Relaxed surfaces of Y4InN3 (P63/mmc)

Miller indices refer to the conventional cell with roughly a = 3.5 Å, c = 27.1 Å. A slab's termination, or an adsorbate's site, needn't be the most stable one. Unless it was free, the lattice is the bulk crystal's, which may come from another functional.

A (0001) slab (2 In, 6 N and 8 Y atoms), relaxed in r2SCAN with the first 9 atoms held:
16
Lattice="3.4939 0 0 -1.747 3.0258 0 0 0 39.7016" pbc="T T F"
Y 0 2.017 13.141
N 1.747 1.009 14.655
Y 0 0 15.894
In 0 2.017 18.532
Y 0 0 21.17
N 1.747 1.009 22.409
Y 0 2.017 23.923
N 0 0 25.292
Y 1.747 1.009 26.661
Y 0 0 7.653
N 0 2.017 8.912
Y 1.747 1.009 10.406
N 0 0 11.8
N 0 2.017 28.166
Y 0 0 29.412
In 1.747 1.009 32.03

A (10-12) slab (8 In, 24 N and 32 Y atoms), relaxed in r2SCAN with the first 44 atoms held:
64
Lattice="3.4939 0 0 0 27.7085 0 0 0 31.8644" pbc="T T F"
N 0 22.692 11.858
In 1.747 18.689 11.995
Y 1.747 10.315 12.188
Y 0 15.894 12.403
N 0 8.618 12.842
Y 0 26.842 12.786
N 1.747 14.465 13.117
Y 1.747 23.949 13.173
Y 1.747 7.188 13.556
Y 0 21.043 13.556
Y 0 12.767 13.771
In 0 4.394 13.964
N 1.747 0.39 14.101
N 1.747 11.211 14.456
N 0 25.065 14.456
N 1.747 22.031 14.81
In 0 18.028 14.948
Y 0 9.654 15.141
Y 0 1.379 15.356
Y 1.747 15.233 15.356
Y 1.747 26.181 15.739
N 1.747 7.957 15.795
N 0 13.804 16.07
Y 0 23.288 16.125
Y 0 6.528 16.508
Y 1.747 20.382 16.508
Y 1.747 12.106 16.723
In 1.747 3.733 16.916
N 0 27.438 17.054
N 0 10.55 17.409
N 1.747 24.404 17.409
N 0 21.37 17.763
In 1.747 17.367 17.901
Y 1.747 8.994 18.094
Y 1.747 0.718 18.309
Y 0 14.572 18.309
N 0 7.296 18.747
Y 0 25.52 18.692
N 1.747 13.143 19.023
Y 1.747 22.628 19.078
Y 1.747 5.867 19.461
Y 0 11.445 19.676
In 0 3.072 19.869
N 1.747 26.777 20.007
Y 0 22.437 7.796
N 1.747 23.272 8.927
In 0 19.282 8.977
Y 1.747 16.529 9.476
N 0 15.171 10.213
Y 0 24.539 10.36
Y 1.747 21.604 10.618
Y 1.747 13.432 10.932
N 1.747 25.636 11.535
N 0 11.927 11.556
N 1.747 9.834 20.308
N 0 23.834 20.33
Y 0 8.329 20.933
Y 0 0.157 21.246
Y 1.747 24.93 21.505
N 1.747 6.59 21.652
Y 0 5.232 22.388
In 1.747 2.479 22.887
N 0 26.197 22.938
Y 1.747 27.032 24.069

A (10-13) slab (8 In, 24 N and 32 Y atoms), relaxed in r2SCAN with the first 33 atoms held:
64
Lattice="3.4939 0 0 1.747 28.5226 0 0 0 29.4777" pbc="T T F"
N 1.747 20.653 11.949
N 3.494 23.708 11.91
N 1.747 26.762 11.872
Y 3.494 5.057 12.033
In 1.747 2.235 12.149
N 3.494 12.34 12.35
Y 1.747 10.584 12.824
Y 3.494 27.615 13.222
N 3.494 8.965 13.345
Y 1.747 24.685 13.302
Y 3.494 21.768 13.387
Y 1.747 18.837 13.467
Y 1.747 7.346 13.865
N 3.494 5.59 14.339
In 1.747 15.694 14.54
Y 3.494 12.872 14.656
N 3.494 25.799 14.74
N 3.494 19.69 14.817
N 1.747 22.745 14.779
Y 1.747 4.094 14.901
In 3.494 1.272 15.018
N 1.747 11.377 15.218
Y 3.494 9.621 15.693
Y 1.747 26.652 16.091
N 1.747 8.002 16.213
Y 3.494 23.722 16.171
Y 3.494 17.874 16.336
Y 1.747 20.805 16.255
Y 3.494 6.383 16.734
N 1.747 4.627 17.208
In 3.494 14.731 17.408
Y 1.747 11.909 17.525
N 1.747 24.836 17.609
Y 1.747 20.786 7.775
Y 3.494 23.787 7.878
In 1.747 17.572 8.664
Y 3.494 14.746 8.919
N 3.494 21.69 9.02
N 1.747 24.634 9.104
N 1.747 13.337 9.554
Y 3.494 11.536 10.097
N 1.747 9.974 10.575
Y 3.494 19.785 10.582
Y 1.747 22.7 10.558
Y 3.494 25.698 10.56
Y 3.494 8.287 11.092
In 3.494 16.72 11.487
N 1.747 6.602 11.609
Y 1.747 13.902 11.813
N 1.747 18.831 17.102
Y 3.494 3.076 17.743
N 3.494 22.073 17.702
N 3.494 10.363 17.949
In 1.747 0.289 17.997
Y 1.747 8.682 18.466
Y 1.747 22.786 18.944
Y 3.494 25.754 18.942
N 3.494 6.992 18.986
Y 1.747 5.437 19.46
N 3.494 3.626 20.005
N 3.494 24.037 20.535
Y 1.747 2.226 20.628
In 1.747 27.949 20.797
Y 1.747 24.736 21.721

A (21-30) slab (18 In, 54 N and 72 Y atoms), relaxed in r2SCAN with the first 58 atoms held:
144
Lattice="9.2441 0 0 0 27.0395 0 0 0 27.499" pbc="T T F"
Y 3.962 1.369 11.843
In 3.962 6.76 11.843
Y 3.962 12.151 11.843
N 3.962 16.403 11.843
N 3.962 24.156 11.843
N 5.943 2.883 12.225
N 5.943 10.637 12.225
Y 5.943 14.889 12.225
In 5.943 20.28 12.225
Y 5.943 25.67 12.225
N 7.923 0 12.606
Y 7.923 4.122 12.606
Y 7.923 9.398 12.606
N 7.923 13.52 12.606
Y 7.923 17.642 12.606
Y 7.923 22.918 12.606
Y 0.66 1.369 12.987
In 0.66 6.76 12.987
Y 0.66 12.151 12.987
N 0.66 16.403 12.987
N 0.66 24.156 12.987
N 2.641 2.883 13.368
N 2.641 10.637 13.368
Y 2.641 14.889 13.368
In 2.641 20.28 13.368
Y 2.641 25.67 13.368
N 4.622 0 13.749
Y 4.622 4.122 13.749
Y 4.622 9.398 13.749
N 4.622 13.52 13.749
Y 4.622 17.642 13.749
Y 4.622 22.918 13.749
Y 6.603 1.369 14.131
In 6.603 6.76 14.131
Y 6.603 12.151 14.131
N 6.603 16.403 14.131
N 6.603 24.156 14.131
N 8.584 2.883 14.512
N 8.584 10.637 14.512
Y 8.584 14.889 14.512
In 8.584 20.28 14.512
Y 8.584 25.67 14.512
N 1.321 0 14.893
Y 1.321 4.122 14.893
Y 1.321 9.398 14.893
N 1.321 13.52 14.893
Y 1.321 17.642 14.893
Y 1.321 22.918 14.893
Y 3.301 1.369 15.274
In 3.301 6.76 15.274
Y 3.301 12.151 15.274
N 3.301 16.403 15.274
N 3.301 24.156 15.274
N 5.282 2.883 15.656
N 5.282 10.637 15.656
Y 5.282 14.889 15.656
In 5.282 20.28 15.656
Y 5.282 25.67 15.656
In 0.918 20.28 7.737
Y 2.855 17.492 8.032
Y 2.855 23.067 8.032
N 4.609 16.269 8.656
N 4.609 24.29 8.656
Y 6.568 14.772 8.945
Y 6.568 25.787 8.945
In 6.869 20.28 8.968
Y 8.796 17.687 9.124
Y 8.796 22.872 9.124
N 8.516 0.083 9.425
N 8.516 13.437 9.425
N 1.507 16.566 9.582
N 1.507 23.993 9.582
Y 1.187 1.467 9.726
Y 1.187 12.053 9.726
In 3.429 20.28 9.698
Y 3.394 14.994 10.072
Y 3.394 25.565 10.072
N 3.205 2.938 10.214
N 3.205 10.582 10.214
Y 5.414 17.673 10.206
Y 5.414 22.886 10.206
Y 5.063 4.098 10.322
Y 5.063 9.422 10.322
N 5.372 13.628 10.396
N 5.372 26.931 10.396
N 7.356 16.362 10.51
N 7.356 24.198 10.51
Y 7.308 1.333 10.819
Y 7.308 12.187 10.819
In 7.003 6.76 10.911
Y 0.047 14.92 11.003
Y 0.047 25.639 11.003
In 9.242 20.28 11.055
N 0.061 2.731 11.184
N 0.061 10.789 11.184
N 1.982 0.026 11.359
N 1.982 13.493 11.359
Y 1.892 4.148 11.47
Y 1.892 9.371 11.47
Y 2.037 17.744 11.48
Y 2.037 22.816 11.48
Y 7.207 4.224 16.019
Y 7.207 9.296 16.019
Y 7.352 17.668 16.029
Y 7.352 22.891 16.029
N 7.262 13.546 16.14
N 7.262 27.013 16.14
N 9.183 16.251 16.315
N 9.183 24.309 16.315
In 0.002 6.76 16.444
Y 9.197 1.4 16.496
Y 9.197 12.119 16.496
In 2.242 20.28 16.588
Y 1.936 14.852 16.68
Y 1.936 25.707 16.68
N 1.888 2.842 16.989
N 1.888 10.678 16.989
N 3.872 0.108 17.103
N 3.872 13.412 17.103
Y 4.181 17.617 17.177
Y 4.181 22.942 17.177
Y 3.83 4.153 17.293
Y 3.83 9.367 17.293
N 6.039 16.458 17.285
N 6.039 24.101 17.285
Y 5.85 1.474 17.427
Y 5.85 12.045 17.427
In 5.815 6.76 17.801
Y 8.057 14.986 17.773
Y 8.057 25.573 17.773
N 7.737 3.046 17.917
N 7.737 10.473 17.917
N 0.728 13.602 18.074
N 0.728 26.957 18.074
Y 0.448 4.168 18.375
Y 0.448 9.352 18.375
In 2.375 6.76 18.531
Y 2.676 1.252 18.554
Y 2.676 12.268 18.554
N 4.635 2.75 18.843
N 4.635 10.77 18.843
Y 6.389 3.973 19.467
Y 6.389 9.547 19.467
In 8.326 6.76 19.762
